Relaxed structures from a DFT study of Ti on Al's site in YAl3N4 (Cm)

They can include metastable forms and reference structures, such as a clean host or a free molecule. Learned potentials proposed many of the starting structures, and made any amorphous part.

A periodic cell (Al26N36TiY9, charge +1), relaxed in r2SCAN:
72
Lattice="0 -9.8123 0 9.1326 0 5.0285 -8.6343 -4.9061 5.0669" pbc="T T T"
N 0.161 -8.179 1.348
N 0.153 -4.908 1.345
N 0.158 -1.634 1.349
Al 1.882 -8.176 2.04
Al 1.881 -1.637 2.039
Al 1.859 -4.906 2.081
Al -1.334 -8.146 2.431
Al -1.332 -4.907 2.446
Al -1.336 -1.665 2.433
N -1.195 -9.811 3.437
N 4.721 -8.176 3.418
N -1.204 -6.541 3.443
N 4.718 -4.908 3.425
N -1.205 -3.272 3.442
N 4.72 -1.638 3.418
N -4.644 -9.811 3.95
N 1.292 -8.174 3.941
N 1.293 -1.639 3.941
N -4.634 -6.541 3.963
N 1.299 -4.906 3.958
N -4.634 -3.271 3.963
Al 6.331 -1.633 4.45
Al -5.518 -11.452 4.472
Ti 0.42 -9.813 4.505
Al -5.52 -8.172 4.473
Al 6.332 -8.18 4.451
Al 0.389 -6.509 4.484
Al -5.518 -4.907 4.467
Al 6.329 -4.906 4.455
Al 0.389 -3.305 4.483
Y 3.249 -8.161 5.037
Y 3.232 -4.906 5.042
Y 3.248 -1.652 5.038
Y -8.622 -11.447 5.062
Y -2.737 -9.817 5.054
Y -8.622 -8.18 5.064
Y -2.713 -6.54 5.053
Y -2.714 -3.273 5.053
N -2.563 -11.443 6.392
N 3.351 -9.812 6.36
N -2.564 -8.187 6.39
N 3.366 -6.541 6.386
N -2.556 -4.907 6.394
N 3.364 -3.271 6.387
N -5.81 -11.446 6.517
N 0.091 -9.813 6.541
N -5.809 -8.179 6.517
N 6.031 -8.178 6.502
N 0.108 -6.544 6.505
N -5.805 -4.907 6.516
N 6.034 -4.904 6.498
N 0.107 -3.271 6.505
N 6.031 -1.632 6.501
Al 5.059 -9.812 7.115
Al 5.069 -6.534 7.13
Al -0.857 -4.907 7.139
Al 5.067 -3.275 7.129
Al -0.873 -11.468 7.155
Al -0.875 -8.156 7.154
Al -4.041 -11.444 7.505
Al 1.908 -9.813 7.516
Al -4.041 -8.183 7.506
Al 1.882 -6.541 7.492
Al -4.032 -4.907 7.505
Al 1.881 -3.272 7.493
N 2.002 -11.449 8.476
N 2.002 -8.175 8.475
N 1.999 -4.906 8.475
N -1.421 -11.451 9.013
N -1.422 -8.172 9.014
N -1.421 -4.906 9.006
Y 0.505 -4.907 10.089

A periodic cell (Al26N36TiY9, charge -1, atomic moments summing to 1.6 μB), relaxed in r2SCAN:
72
Lattice="0 -9.8123 0 9.1326 0 5.0285 -8.6343 -4.9061 5.0669" pbc="T T T"
Y -0.004 -9.813 0.009
N 0.167 -8.141 1.3
N 0.141 -4.906 1.332
N 0.169 -1.671 1.307
Al 1.869 -8.13 2.049
Al 1.871 -1.68 2.05
Al 1.85 -4.907 2.072
Al -1.325 -8.148 2.408
Al -1.358 -4.904 2.428
Al -1.33 -1.658 2.407
N -1.272 -9.808 3.279
N 4.688 -8.178 3.432
N -1.24 -6.522 3.426
N 4.71 -4.907 3.422
N -1.239 -3.284 3.425
N 4.69 -1.637 3.428
N 1.29 -8.013 3.873
N 1.279 -4.905 3.939
N 1.29 -1.792 3.884
N -4.552 -9.811 4.023
N 7.183 -6.552 3.969
N -4.626 -6.534 3.959
N -4.626 -3.279 3.96
N 7.186 -3.261 3.967
Al 0.377 -6.494 4.448
Al -5.479 -11.435 4.484
Ti 0.556 -9.819 4.467
Al -5.48 -8.189 4.485
Al 6.297 -8.177 4.472
Al -5.521 -4.907 4.475
Al 6.308 -4.907 4.463
Al 0.377 -3.32 4.451
Al 6.3 -1.636 4.467
Y -2.576 -9.815 5.047
Y 3.201 -4.909 5.024
Y 3.183 -11.383 5.056
Y 3.17 -8.243 5.051
Y -2.71 -6.546 5.055
Y -2.71 -3.272 5.056
N -2.559 -11.458 6.407
N -2.558 -8.174 6.407
N 3.346 -6.546 6.368
N -2.576 -4.909 6.404
N 3.344 -3.27 6.369
N -5.795 -11.429 6.504
N 3.465 -9.813 6.484
N -5.795 -8.194 6.505
N 6.042 -8.149 6.483
N 0.097 -6.538 6.527
N -5.826 -4.907 6.513
N 6.009 -4.905 6.486
N 0.096 -3.277 6.525
N 6.037 -1.663 6.479
N 0.101 -9.817 6.73
Al 5.05 -6.546 7.108
Al 5.049 -3.267 7.11
Al -0.87 -11.45 7.181
Al 5.155 -9.809 7.169
Al -0.867 -8.178 7.179
Al -0.874 -4.907 7.155
Al -4.046 -11.446 7.508
Al 1.919 -9.814 7.513
Al -4.046 -8.182 7.508
Al 1.889 -6.542 7.497
Al -4.066 -4.906 7.513
Al 1.887 -3.271 7.497
N 2.047 -11.459 8.494
N 2.046 -8.168 8.494
N 1.994 -4.907 8.487
N -1.44 -4.906 9.02
Y 0.509 -11.429 10.052
Y 0.51 -8.193 10.055

A periodic cell (Al26N36TiY9, charge -3), relaxed in r2SCAN:
72
Lattice="0 -9.8123 0 9.1326 0 5.0285 -8.6343 -4.9061 5.0669" pbc="T T T"
Y -0.049 -9.821 0.07
N 0.153 -8.132 1.333
N 0.111 -4.916 1.271
N 0.155 -1.698 1.334
Al 1.848 -8.149 2.112
Al 1.797 -4.913 2.065
Al 1.853 -1.677 2.11
Al -3.736 -9.822 2.212
Al -1.433 -8.111 2.312
Al -1.432 -1.722 2.312
Al -1.377 -4.919 2.39
N -1.837 -9.823 2.818
N 4.656 -8.186 3.413
N -1.261 -6.532 3.367
N -1.264 -3.308 3.359
N 4.66 -1.639 3.405
N 4.655 -4.912 3.467
N 1.372 -8.077 3.928
N 1.178 -4.91 3.916
N 1.38 -1.754 3.924
N 7.163 -9.82 3.965
N -4.599 -6.532 3.978
N -4.597 -3.296 3.981
N -4.498 -9.822 4.121
Al 6.268 -8.147 4.436
Al 0.355 -6.599 4.408
Al 0.351 -3.223 4.404
Al 6.268 -1.68 4.434
Al -5.424 -11.426 4.532
Al -5.424 -8.216 4.53
Al -5.508 -4.913 4.52
Al 6.282 -4.914 4.458
Ti 0.594 -9.829 4.935
Y -2.354 -9.819 5
Y 3.092 -4.917 5.003
Y -2.658 -13.048 5.062
Y 3.267 -11.404 5.148
Y -2.665 -6.582 5.062
Y 3.26 -8.248 5.151
N -2.631 -11.43 6.441
N -2.621 -8.207 6.438
N 5.97 -8.011 6.354
N 3.305 -6.506 6.397
N -2.577 -4.909 6.392
N 3.305 -3.33 6.401
N 5.971 -1.822 6.351
N -5.84 -11.44 6.536
N -5.836 -8.201 6.53
N -5.839 -4.913 6.521
N 5.993 -4.917 6.473
N 3.652 -9.826 6.569
N 0.086 -6.534 6.578
N 0.086 -3.296 6.585
N 0.167 -9.816 6.865
Al -0.902 -11.463 7.136
Al -0.899 -8.174 7.144
Al 5.029 -6.51 7.098
Al 5.03 -3.323 7.099
Al -0.885 -4.912 7.179
Al -4.109 -11.435 7.511
Al -4.103 -8.205 7.506
Al 1.874 -6.54 7.54
Al -4.082 -4.912 7.495
Al 1.87 -3.292 7.54
Al 2.075 -9.825 7.553
N 2.111 -11.473 8.521
N 2.112 -8.172 8.519
N 1.982 -4.917 8.56
N -1.454 -11.451 9.003
N -1.453 -8.187 9.006
Y 0.514 -11.456 10.012
Y 0.518 -8.188 10.013

A periodic cell (Al26N36TiY9, charge -3, atomic moments summing to 1.2 μB), relaxed in r2SCAN:
72
Lattice="0 -9.8123 0 9.1326 0 5.0285 -8.6343 -4.9061 5.0669" pbc="T T T"
Y -0.044 -9.812 0.063
N 0.17 -8.119 1.322
N 0.123 -4.904 1.269
N 0.17 -1.695 1.321
Al 1.865 -8.138 2.096
Al 1.811 -4.903 2.056
Al 1.863 -1.671 2.097
Al -3.682 -9.814 2.235
Al -1.404 -8.096 2.318
Al -1.404 -1.717 2.318
Al -1.358 -4.904 2.394
N -1.782 -9.813 2.867
N 4.661 -8.183 3.417
N -1.235 -6.517 3.376
N 4.684 -4.907 3.445
N -1.237 -3.293 3.381
N 4.662 -1.63 3.418
N 1.376 -8.058 3.918
N 1.207 -4.902 3.917
N 1.366 -1.744 3.92
N 7.171 -9.812 3.956
N -4.608 -6.524 3.963
N -4.612 -3.287 3.962
N -4.469 -9.813 4.143
Al 6.277 -8.145 4.445
Al 0.372 -6.572 4.426
Al 0.37 -3.239 4.43
Al 6.276 -1.668 4.446
Al -5.431 -11.405 4.486
Al -5.429 -8.22 4.486
Al -5.518 -4.907 4.499
Al 6.301 -4.906 4.456
Ti 0.667 -9.81 4.81
Y -2.68 -13.059 5.044
Y -2.368 -9.813 5.048
Y -2.673 -6.57 5.043
Y 3.13 -4.909 4.987
Y 3.274 -11.363 5.174
Y 3.277 -8.268 5.179
N -2.621 -11.459 6.43
N -2.622 -8.169 6.431
N 6.011 -8.002 6.369
N 3.319 -6.494 6.385
N -2.582 -4.908 6.385
N 3.318 -3.324 6.383
N 6.015 -1.814 6.368
N -5.833 -11.43 6.519
N -5.832 -8.191 6.52
N -5.832 -4.906 6.514
N 6.008 -4.906 6.477
N 3.74 -9.82 6.604
N 0.083 -6.529 6.558
N 0.083 -3.283 6.557
N 0.02 -9.814 6.851
Al 5.04 -6.503 7.09
Al 5.039 -3.31 7.089
Al -0.914 -11.449 7.169
Al -0.915 -8.177 7.166
Al -0.887 -4.907 7.164
Al 2.007 -9.815 7.416
Al -4.098 -11.438 7.503
Al -4.098 -8.187 7.504
Al 1.873 -6.533 7.513
Al -4.076 -4.907 7.5
Al 1.873 -3.283 7.513
N 2.099 -11.451 8.464
N 2.102 -8.178 8.463
N 1.973 -4.908 8.541
N -1.447 -11.453 9.022
N -1.448 -8.17 9.019
Y 0.538 -11.44 9.999
Y 0.538 -8.183 9.995

A periodic cell (Al26N36TiY9, charge -2, atomic moments summing to 0.6 μB), relaxed in r2SCAN:
72
Lattice="0 -9.8123 0 9.1326 0 5.0285 -8.6343 -4.9061 5.0669" pbc="T T T"
Y -0.05 -9.819 0.077
N 0.114 -4.913 1.302
N 0.151 -8.133 1.351
N 0.152 -1.694 1.35
Al 1.852 -8.149 2.113
Al 1.814 -4.912 2.068
Al 1.85 -1.673 2.115
Al -3.743 -9.822 2.204
Al -1.437 -8.108 2.32
Al -1.436 -1.722 2.319
Al -1.371 -4.913 2.42
N -1.836 -9.822 2.851
N 4.669 -8.182 3.406
N -1.255 -6.538 3.403
N 4.69 -4.916 3.445
N -1.255 -3.289 3.407
N 4.668 -1.647 3.406
N 1.359 -8.066 3.941
N 1.209 -4.91 3.924
N 1.35 -1.748 3.946
N -4.624 -6.53 3.972
N -4.627 -3.297 3.97
N 7.173 -0.009 3.958
N -4.529 -9.82 4.119
Al 6.281 -8.152 4.435
Al 0.369 -6.563 4.431
Al 0.369 -3.262 4.434
Al 6.281 -1.679 4.434
Al -5.449 -11.432 4.522
Al -5.448 -8.208 4.523
Al -5.535 -4.914 4.51
Al 6.301 -4.914 4.462
Ti 0.634 -9.812 4.862
Y -2.434 -9.82 5
Y 3.133 -4.919 4.993
Y -2.704 -13.08 5.056
Y 3.272 -11.405 5.14
Y 3.273 -8.245 5.143
Y -2.7 -6.567 5.058
N -2.586 -11.444 6.412
N -2.59 -8.202 6.417
N 5.972 -8.017 6.357
N 3.304 -6.509 6.391
N -2.582 -4.917 6.399
N 3.301 -3.328 6.389
N 5.975 -1.816 6.356
N -5.829 -11.442 6.533
N -5.83 -8.195 6.534
N 0.083 -6.544 6.549
N -5.844 -4.913 6.528
N 6 -4.915 6.484
N 0.082 -3.286 6.55
N 3.641 -9.829 6.564
N 0.156 -9.824 6.798
Al 5.024 -6.51 7.098
Al 5.022 -3.321 7.096
Al -0.885 -11.466 7.165
Al -0.886 -8.178 7.162
Al -0.884 -4.916 7.168
Al -4.078 -11.438 7.498
Al -4.08 -8.205 7.5
Al 1.866 -6.539 7.527
Al -4.082 -4.915 7.501
Al 1.865 -3.294 7.527
Al 2.068 -9.823 7.558
N 2.083 -11.473 8.51
N 2.086 -8.173 8.509
N 1.958 -4.917 8.547
N -1.437 -11.453 9.007
N -1.437 -8.188 9.007
Y 0.521 -11.452 10.04
Y 0.522 -8.187 10.039

A periodic cell (Al26N36TiY9, charge -2, atomic moments summing to 2.1 μB), relaxed in r2SCAN:
72
Lattice="0 -9.8123 0 9.1326 0 5.0285 -8.6343 -4.9061 5.0669" pbc="T T T"
Y -0.005 -9.812 0.018
N 0.175 -8.114 1.276
N 0.138 -4.906 1.306
N 0.177 -1.698 1.278
Al 1.868 -8.117 2.049
Al 1.835 -4.905 2.069
Al 1.868 -1.693 2.051
Al -1.34 -8.136 2.365
Al -1.361 -4.905 2.409
Al -1.339 -1.676 2.366
N -1.318 -9.812 3.142
N 4.673 -8.187 3.431
N -1.244 -6.52 3.388
N -1.244 -3.291 3.392
N 4.672 -1.629 3.432
N 4.678 -4.909 3.454
N 1.325 -8.002 3.86
N 1.237 -4.904 3.93
N 1.321 -1.801 3.865
N -4.509 -9.812 4.028
N 7.184 -9.811 3.961
N 7.157 -6.557 3.97
N -4.597 -6.531 3.973
N -4.598 -3.282 3.972
N 7.157 -3.255 3.97
Al 0.371 -6.53 4.426
Al 0.372 -3.28 4.428
Al -5.44 -11.43 4.505
Ti 0.429 -9.81 4.476
Al -5.442 -8.195 4.505
Al 6.28 -8.173 4.472
Al -5.498 -4.907 4.494
Al 6.29 -4.906 4.469
Al 6.281 -1.639 4.47
Y -2.487 -9.814 5.046
Y 3.152 -4.907 5.026
Y -2.673 -13.065 5.059
Y 3.175 -11.399 5.062
Y 3.175 -8.226 5.06
Y -2.669 -6.565 5.06
N -2.588 -11.445 6.436
N -2.591 -8.184 6.439
N 3.344 -6.539 6.381
N -2.572 -4.909 6.4
N 3.344 -3.276 6.381
N -5.796 -11.423 6.509
N 3.474 -9.814 6.487
N -5.795 -8.2 6.51
N 6.022 -8.134 6.463
N -5.828 -4.906 6.511
N 6.004 -4.907 6.482
N 6.023 -1.678 6.462
N 0.101 -6.533 6.552
N 0.099 -3.282 6.553
N 0.127 -9.814 6.875
Al 5.053 -6.54 7.112
Al 5.054 -3.273 7.111
Al -0.873 -11.433 7.165
Al 5.177 -9.811 7.175
Al -0.874 -8.193 7.162
Al -0.871 -4.908 7.168
Al -4.067 -11.438 7.519
Al 1.947 -9.814 7.543
Al -4.069 -8.191 7.522
Al 1.897 -6.542 7.518
Al -4.069 -4.908 7.505
Al 1.896 -3.273 7.518
N 2.1 -11.465 8.509
N 2.097 -8.164 8.509
N 2.012 -4.907 8.509
Y 0.506 -11.417 10.005
Y 0.506 -8.206 10.007

A periodic cell (Al26N36TiY9, atomic moments summing to 0.8 μB), relaxed in r2SCAN:
72
Lattice="0 -9.8123 0 9.1326 0 5.0285 -8.6343 -4.9061 5.0669" pbc="T T T"
N 0.163 -8.156 1.318
N 0.143 -4.908 1.336
N 0.162 -1.657 1.318
Al 1.864 -8.15 2.056
Al 1.851 -4.907 2.072
Al 1.863 -1.663 2.056
Al -1.325 -8.156 2.418
Al -1.355 -4.907 2.43
Al -1.328 -1.655 2.418
N -1.206 -9.812 3.343
N 4.712 -8.173 3.41
N -1.234 -6.53 3.427
N 4.71 -4.907 3.419
N -1.235 -3.282 3.426
N 4.711 -1.642 3.409
N 1.282 -8.067 3.921
N 1.286 -4.905 3.943
N 1.282 -1.745 3.922
N -4.614 -9.812 3.958
N -4.633 -6.536 3.958
N -4.634 -3.276 3.958
Al -5.503 -11.447 4.476
Ti 0.467 -9.813 4.546
Al -5.504 -8.178 4.476
Al 6.317 -8.18 4.454
Al 0.377 -6.497 4.458
Al -5.523 -4.907 4.47
Al 6.315 -4.907 4.452
Al 0.377 -3.316 4.458
Al 6.316 -1.634 4.453
Y -2.669 -9.813 5.009
Y 3.209 -8.177 5.014
Y -2.713 -6.546 5.05
Y 3.212 -4.909 5.029
Y 3.209 -1.637 5.016
Y -8.628 -4.907 5.066
Y -2.713 -3.27 5.05
N -2.554 -11.433 6.383
N 3.372 -9.812 6.378
N -2.554 -8.196 6.383
N 3.356 -6.548 6.37
N -2.563 -4.908 6.393
N 3.354 -3.267 6.371
N -5.802 -11.437 6.506
N -5.802 -8.188 6.505
N 6.029 -8.171 6.484
N 0.099 -6.539 6.513
N -5.821 -4.907 6.524
N 6.015 -4.906 6.481
N 0.099 -3.276 6.513
N 6.027 -1.643 6.483
N 0.123 -9.815 6.627
Al 5.075 -9.812 7.108
Al 5.059 -6.544 7.114
Al -0.864 -4.907 7.145
Al 5.058 -3.269 7.115
Al -0.869 -11.462 7.16
Al -0.869 -8.164 7.159
Al -4.038 -11.438 7.494
Al 1.925 -9.813 7.526
Al -4.039 -8.189 7.494
Al 1.884 -6.543 7.488
Al -4.047 -4.907 7.499
Al 1.882 -3.272 7.489
N 2.023 -11.455 8.483
N 2.023 -8.172 8.482
N 1.997 -4.907 8.474
N -1.436 -11.453 9.014
N -1.437 -8.172 9.015
N -1.427 -4.907 9.011
Y 0.507 -11.44 10.07
Y 0.507 -8.189 10.07

A periodic cell (Al26N36TiY9, charge +1), relaxed in r2SCAN:
72
Lattice="0 -9.8123 0 9.1326 0 5.0285 -8.6343 -4.9061 5.0669" pbc="T T T"
N 0.152 -8.18 1.335
N 0.152 -4.909 1.341
N 0.15 -1.638 1.336
Al 1.839 -8.154 2.092
Al 1.848 -4.907 2.088
Al 1.839 -1.659 2.09
Al -1.327 -8.181 2.447
Al -1.33 -4.908 2.442
Al -1.327 -1.636 2.449
N -1.202 -9.814 3.43
N 4.721 -8.142 3.447
N -1.206 -6.546 3.429
N 4.714 -4.908 3.428
N -1.204 -3.273 3.432
N 4.722 -1.672 3.448
N -4.62 -9.814 3.969
N 1.295 -8.175 3.957
N -4.625 -6.544 3.966
N 1.29 -4.908 3.957
N -4.629 -3.271 3.968
N 1.294 -1.639 3.954
Al -5.517 -4.909 4.443
Al -5.518 -11.443 4.476
Al 0.407 -9.814 4.466
Al -5.515 -8.183 4.475
Al 6.347 -8.163 4.488
Al 0.404 -6.542 4.463
Al 6.33 -4.909 4.457
Al 0.407 -3.275 4.464
Al 6.348 -1.654 4.487
Y -2.688 -9.815 5.045
Y -2.694 -6.554 5.024
Y 3.213 -4.909 5.046
Y -2.695 -3.258 5.022
Y 9.125 -0.004 5.024
Y -8.622 -11.444 5.06
Y -8.621 -8.185 5.059
Y 3.21 -8.176 5.067
Y 3.205 -1.649 5.067
N -2.568 -11.46 6.391
N 3.358 -9.818 6.386
N -2.569 -8.168 6.393
N 3.36 -6.541 6.394
N -2.549 -4.904 6.402
N 3.36 -3.282 6.396
N -5.814 -11.446 6.528
N 0.101 -9.813 6.507
N -5.814 -8.18 6.527
N 6.028 -8.178 6.494
N 0.102 -6.541 6.51
N -5.815 -4.907 6.514
N 6.031 -4.907 6.494
N 0.102 -3.274 6.51
N 6.029 -1.639 6.494
Al -0.859 -11.448 7.138
Al 5.066 -9.816 7.128
Al -0.858 -8.179 7.139
Al 5.07 -6.538 7.122
Al -0.809 -4.908 7.148
Al 5.07 -3.278 7.124
Al -4.054 -11.416 7.488
Al 1.873 -9.815 7.495
Al -4.055 -8.211 7.489
Al 1.877 -6.546 7.498
Ti -4.029 -4.908 7.53
Al 1.877 -3.271 7.499
N 2.005 -11.45 8.477
N 2.007 -8.181 8.476
N 1.989 -4.909 8.481
N -1.421 -11.45 9.007
N -1.42 -8.179 9.008
N -1.451 -4.907 8.997

A periodic cell (Al26N36TiY9, charge -1, atomic moments summing to 1.5 μB), relaxed in r2SCAN:
72
Lattice="0 -9.8123 0 9.1326 0 5.0285 -8.6343 -4.9061 5.0669" pbc="T T T"
N 0.118 -8.17 1.335
N 0.118 -1.651 1.336
N 0.141 -4.91 1.374
Al 1.832 -8.199 2.073
Al 1.849 -4.908 2.093
Al 1.832 -1.618 2.075
Al -1.34 -8.168 2.462
Al -1.35 -4.909 2.467
Al -1.34 -1.651 2.463
Ti 4.622 -9.816 2.672
N -1.192 -9.815 3.416
N 4.74 -4.91 3.398
N 4.767 -7.971 3.47
N -1.221 -6.541 3.455
N -1.222 -3.28 3.457
N 4.767 -1.849 3.473
N 1.268 -8.167 3.943
N 1.265 -1.647 3.943
N 7.158 -0.001 3.944
N -4.627 -9.813 3.973
N -4.648 -6.537 3.96
N 1.298 -4.907 3.965
N -4.649 -3.276 3.96
Al 6.342 -4.908 4.438
Al -5.518 -11.447 4.472
Al 0.41 -9.813 4.452
Al -5.517 -8.18 4.473
Al 6.336 -8.131 4.491
Al 0.403 -6.541 4.475
Al -5.556 -4.907 4.474
Al 0.402 -3.275 4.476
Al 6.336 -1.685 4.492
Y 3.223 -11.419 5.006
Y -2.681 -9.814 5.013
Y 3.225 -8.209 5.007
Y 3.256 -4.907 5.022
Y -8.6 -11.438 5.071
Y -8.6 -8.194 5.07
Y -2.725 -6.529 5.064
Y -2.727 -3.286 5.065
N -2.538 -11.432 6.373
N 3.345 -9.814 6.425
N -2.539 -8.196 6.373
N 3.36 -6.545 6.372
N -5.952 -4.909 6.425
N -2.476 -4.908 6.387
N 3.36 -3.27 6.372
N -5.826 -11.442 6.509
N 0.119 -9.813 6.504
N -5.825 -8.187 6.509
N 6.032 -8.172 6.518
N 0.123 -6.555 6.512
N 6.025 -4.908 6.488
N 0.124 -3.259 6.513
N 6.033 -1.644 6.519
Al -0.843 -11.443 7.134
Al 5.051 -9.814 7.118
Al -0.844 -8.183 7.134
Al 5.05 -6.544 7.122
Al -0.806 -4.907 7.141
Al 5.05 -3.271 7.122
Al -4.034 -11.394 7.471
Al 1.874 -9.814 7.497
Al -4.035 -8.237 7.472
Al 1.887 -6.551 7.478
Al 1.888 -3.266 7.478
N 2.005 -11.453 8.481
N 2.006 -8.176 8.481
N 1.97 -4.909 8.451
N -1.376 -11.43 9.009
N -1.376 -8.197 9.008
Y 0.498 -4.91 10.094

A periodic cell (Al26N36TiY9, charge -3, atomic moments summing to 1.4 μB), relaxed in r2SCAN:
72
Lattice="0 -9.8123 0 9.1326 0 5.0285 -8.6343 -4.9061 5.0669" pbc="T T T"
N 0.05 -8.089 1.351
N 0.099 -4.937 1.391
N 0.184 -1.638 1.429
Al 1.797 -8.148 2.029
Al 1.834 -4.937 2.07
Al 1.999 -1.53 2.128
Al -1.395 -8.152 2.466
Al -1.394 -4.921 2.475
Al -1.276 -1.646 2.546
Ti 4.454 -0.292 2.562
N 4.77 -8.065 3.431
N 4.732 -4.87 3.382
N -1.246 -9.771 3.461
N -1.278 -6.532 3.481
N -1.275 -3.318 3.495
N 4.975 -1.842 3.668
N -4.636 -9.843 3.91
N 1.232 -8.155 3.928
N -4.655 -6.549 3.899
N -4.632 -3.264 3.909
N 1.281 -4.909 3.967
N 1.072 -11.464 4.057
Al -5.517 -8.209 4.41
Al 6.355 -8.185 4.439
Al -5.56 -4.89 4.362
Al 6.351 -4.873 4.426
Al -5.527 -11.465 4.456
Al 0.355 -9.798 4.493
Al 0.364 -6.54 4.478
Al 0.34 -3.295 4.517
Al 6.506 -1.663 4.607
Y 3.216 -8.259 4.928
Y 3.138 -1.659 4.879
Y -2.742 -9.792 5.048
Y 3.253 -4.919 5.01
Y -8.428 -14.7 5.148
Y -8.447 -8.175 5.144
Y -2.775 -6.536 5.132
Y -2.764 -3.327 5.118
N -6.124 -14.567 6.172
N 3.361 -9.886 6.34
N 3.362 -6.595 6.303
N 3.373 -3.265 6.339
N -2.55 -11.433 6.363
N -5.879 -8.313 6.363
N -2.528 -8.199 6.435
N -5.821 -11.448 6.516
N 0.107 -9.805 6.533
N 6.012 -8.19 6.491
N 0.12 -6.569 6.505
N -2.454 -4.926 6.455
N 6.006 -4.917 6.462
N 0.105 -3.273 6.54
N 6.117 -1.648 6.572
Al -0.854 -11.445 7.119
Al 5.062 -9.856 7.08
Al 5.04 -6.571 7.083
Al 5.07 -3.246 7.09
Al -0.828 -8.184 7.184
Al -0.79 -4.921 7.209
Al 1.895 -9.84 7.448
Al 1.886 -6.577 7.414
Al 1.884 -3.272 7.434
Al -4.02 -11.419 7.51
Al -4.091 -8.104 7.487
N 1.976 -4.932 8.335
N 2.019 -8.198 8.407
N 2 -11.469 8.467
N -1.422 -11.428 8.98
N -1.298 -14.711 9.094
N -1.247 -8.217 9.077
Y 0.482 -11.412 10.058

A periodic cell (Al26N36TiY9, charge -3, atomic moments summing to 2.6 μB), relaxed in r2SCAN:
72
Lattice="0 -9.8123 0 9.1326 0 5.0285 -8.6343 -4.9061 5.0669" pbc="T T T"
Y -0.007 -6.501 0.006
Y 0.048 -3.299 0.039
N 0.062 -8.115 1.34
N 0.084 -4.913 1.427
N 0.11 -1.667 1.36
Al 1.79 -8.164 2.05
Al 1.813 -4.91 2.115
Al 1.859 -1.588 2.072
Al -1.378 -8.172 2.463
Al -1.433 -4.915 2.543
Al -1.343 -1.643 2.48
N -1.206 -9.808 3.424
N 4.735 -4.918 3.37
N 4.782 -8.032 3.45
N -1.234 -6.582 3.485
N -1.224 -3.246 3.485
N 4.856 -1.876 3.549
N -4.691 -13.005 3.911
N 1.256 -8.168 3.928
N -4.714 -6.626 3.893
N 1.241 -1.641 3.943
N -4.635 -9.82 3.971
N 1.29 -4.91 3.992
N 7.298 -0.015 4.029
Al 0.395 -9.812 4.446
Al 6.337 -4.914 4.41
Al -5.539 -11.43 4.468
Al -5.538 -8.212 4.46
Al 6.362 -8.182 4.459
Al 0.381 -6.552 4.499
Al -5.467 -4.903 4.451
Al 0.387 -3.268 4.498
Al 6.416 -1.675 4.522
Y 3.228 -8.249 4.941
Y 3.223 -1.598 4.942
Y -2.691 -9.82 5.033
Y -2.803 -6.478 5.043
Y 3.27 -4.911 5.014
Y -8.464 -4.898 5.117
Y -2.773 -3.38 5.053
N 3.36 -6.585 6.312
N -6.158 -4.85 6.293
N 3.368 -3.25 6.334
N -2.546 -11.46 6.357
N 3.347 -9.833 6.404
N -2.535 -8.19 6.375
N 5.989 -4.916 6.441
N -5.854 -11.432 6.518
N 0.106 -9.823 6.484
N -5.855 -8.203 6.508
N 6.019 -8.19 6.505
N 0.174 -6.583 6.526
N -2.367 -4.933 6.497
N 0.169 -3.253 6.525
N 6.051 -1.643 6.534
Al -0.857 -11.471 7.112
Al 5.047 -9.826 7.12
Al -0.845 -8.177 7.128
Al 5.033 -6.571 7.097
Al 5.047 -3.255 7.112
Al -0.72 -4.922 7.2
Al -4.021 -11.433 7.475
Al 1.86 -9.828 7.472
Al -4.021 -8.206 7.476
Al 1.926 -6.577 7.466
Al 1.92 -3.26 7.471
Ti -4.056 -5.024 7.575
N 2.017 -4.919 8.384
N 1.978 -11.441 8.484
N 1.983 -8.211 8.473
N -1.389 -11.444 8.986
N -1.336 -8.221 9.014

A periodic cell (Al26N36TiY9, charge -2, atomic moments summing to 0.9 μB), relaxed in r2SCAN:
72
Lattice="0 -9.8123 0 9.1326 0 5.0285 -8.6343 -4.9061 5.0669" pbc="T T T"
Y 0.006 -6.539 0.008
Y 0.004 -3.287 0.008
N 0.127 -8.173 1.342
N 0.128 -1.654 1.342
N 0.131 -4.913 1.373
Al 1.854 -8.208 2.072
Al 1.843 -4.911 2.079
Al 1.854 -1.615 2.074
Al -1.333 -8.17 2.465
Al -1.346 -4.912 2.479
Al -1.332 -1.656 2.465
Ti 4.702 -9.823 2.76
N -1.158 -9.819 3.411
N 4.761 -7.927 3.404
N 4.737 -4.913 3.376
N 4.758 -1.902 3.413
N -1.207 -6.545 3.466
N -1.211 -3.281 3.468
N 1.297 -8.172 3.943
N 1.294 -1.647 3.944
N -4.639 -9.817 3.958
N -4.652 -6.542 3.961
N 1.309 -4.91 3.959
N -4.649 -3.278 3.963
Al 6.337 -4.911 4.418
Al -5.529 -11.445 4.465
Al 0.438 -9.816 4.455
Al -5.529 -8.189 4.465
Al 6.286 -8.192 4.487
Al 0.423 -6.552 4.477
Al -5.557 -4.91 4.476
Al 0.423 -3.269 4.478
Al 6.285 -1.631 4.491
Y 3.278 -11.386 5.005
Y -2.681 -9.814 4.961
Y 3.282 -8.247 5
Y 3.269 -4.908 5.015
Y -2.727 -6.524 5.069
Y -8.613 -4.914 5.063
Y -2.726 -3.297 5.076
N -2.533 -11.414 6.338
N -2.534 -8.215 6.339
N 3.372 -6.552 6.365
N -5.955 -4.912 6.411
N -2.438 -4.913 6.387
N 3.375 -3.271 6.368
N -5.834 -11.433 6.489
N 0.103 -9.816 6.515
N 3.281 -9.816 6.478
N -5.833 -8.203 6.488
N 6.04 -8.16 6.54
N 0.14 -6.568 6.5
N 6.03 -4.912 6.493
N 0.141 -3.252 6.501
N 6.04 -1.661 6.538
Al -0.854 -11.446 7.13
Al 5.03 -9.816 7.054
Al -0.855 -8.184 7.129
Al 5.052 -6.548 7.126
Al -0.768 -4.911 7.127
Al 5.056 -3.275 7.127
Al -4.04 -11.372 7.428
Al -4.041 -8.264 7.43
Al 1.826 -9.816 7.518
Al 1.897 -6.561 7.468
Al 1.897 -3.262 7.468
N 1.979 -4.912 8.435
N 1.982 -11.467 8.496
N 1.981 -8.168 8.498
N -1.394 -11.446 9.001
N -1.396 -8.185 9.001
N -1.429 -4.91 8.977
